Relaxed surfaces of Cu9Rb9S13W2 (P21)

Miller indices refer to the conventional cell with roughly a = 58.2 Å, b = 5.5 Å, c = 6.4 Å, beta = 91.9°. A slab's termination, or an adsorbate's site, needn't be the most stable one. Unless it was free, the lattice is the bulk crystal's, which may come from another functional.

A (100) slab (18 Cu, 18 Rb, 26 S and 4 W atoms), relaxed in r2SCAN with the first 48 atoms held:
66
Lattice="5.4419 0 0 0 6.3691 0 0 0 71.0279" pbc="T T F"
Rb 1.357 4.375 13.567
S 4.079 2.65 14.347
Cu 2.718 1.313 15.315
Cu 5.439 1.313 15.315
S 1.358 6.345 16.282
Rb 4.079 4.624 17.058
Rb 1.362 1.445 19.258
S 4.083 3.164 20.043
Cu 0.002 4.503 21.007
Cu 2.723 4.503 21.007
S 1.362 5.843 21.972
Rb 4.083 1.192 22.754
Rb 1.365 4.375 24.949
S 4.086 2.657 25.735
Cu 0.004 1.317 26.698
Cu 2.725 1.317 26.698
S 1.365 6.346 27.662
Rb 4.086 4.629 28.446
Rb 1.366 1.444 30.641
S 4.087 3.161 31.426
Cu 0.005 4.502 32.389
Cu 2.726 4.502 32.389
S 1.366 5.842 33.353
Rb 4.087 1.19 34.138
Rb 1.365 4.375 36.332
S 4.086 2.657 37.116
Cu 0.004 1.317 38.08
Cu 2.725 1.317 38.08
S 1.365 6.346 39.044
Rb 4.086 4.629 39.829
Rb 1.362 1.442 42.025
S 4.083 3.16 42.807
Cu 0.002 4.5 43.771
Cu 2.723 4.5 43.771
S 1.362 5.839 44.736
Rb 4.083 1.189 45.521
Rb 1.358 4.379 47.72
S 4.079 2.658 48.496
Cu 2.718 1.321 49.464
Cu 5.439 1.321 49.464
S 1.358 6.353 50.432
Rb 4.078 4.628 51.211
Rb 1.353 1.412 53.433
S 4.074 3.163 54.179
Cu 2.709 4.484 55.173
Cu 5.438 4.485 55.171
S 1.353 5.791 56.176
Rb 4.074 1.166 56.828
Rb 1.356 1.478 7.982
S 4.077 3.176 8.613
Cu 2.72 4.495 9.611
Cu 5.433 4.495 9.611
S 1.356 5.83 10.586
Rb 4.077 1.198 11.365
S 0.475 1.178 59.946
S 3.193 2.773 59.949
S 0.473 4.363 59.939
S 3.193 5.951 59.946
W 4.097 1.176 61.513
W 1.372 2.774 61.511
W 4.103 4.364 61.511
W 1.375 5.951 61.508
S 0.474 1.177 63.074
S 3.194 2.771 63.074
S 0.474 4.364 63.079
S 3.193 5.954 63.075
